Relaxed crystal structures

Ba5Bi3O (Pnma), relaxed in r2SCAN:
{"group": "Pnma", "cell": {"a": 13.831, "b": 11.002, "c": 9.65}, "sites": [["Ba", "8d", 0.0677, 0.0543, 0.693], ["Ba", "4c", 0.2292, 0.25, 0.322], ["Ba", "4c", 0.2786, 0.25, 0.8562], ["Ba", "4c", 0.0065, 0.25, 0.0248], ["Bi", "8d", 0.1737, 0.9854, 0.0781], ["Bi", "4c", 0.9783, 0.25, 0.4054], ["O", "4c", 0.1008, 0.25, 0.8067]]}
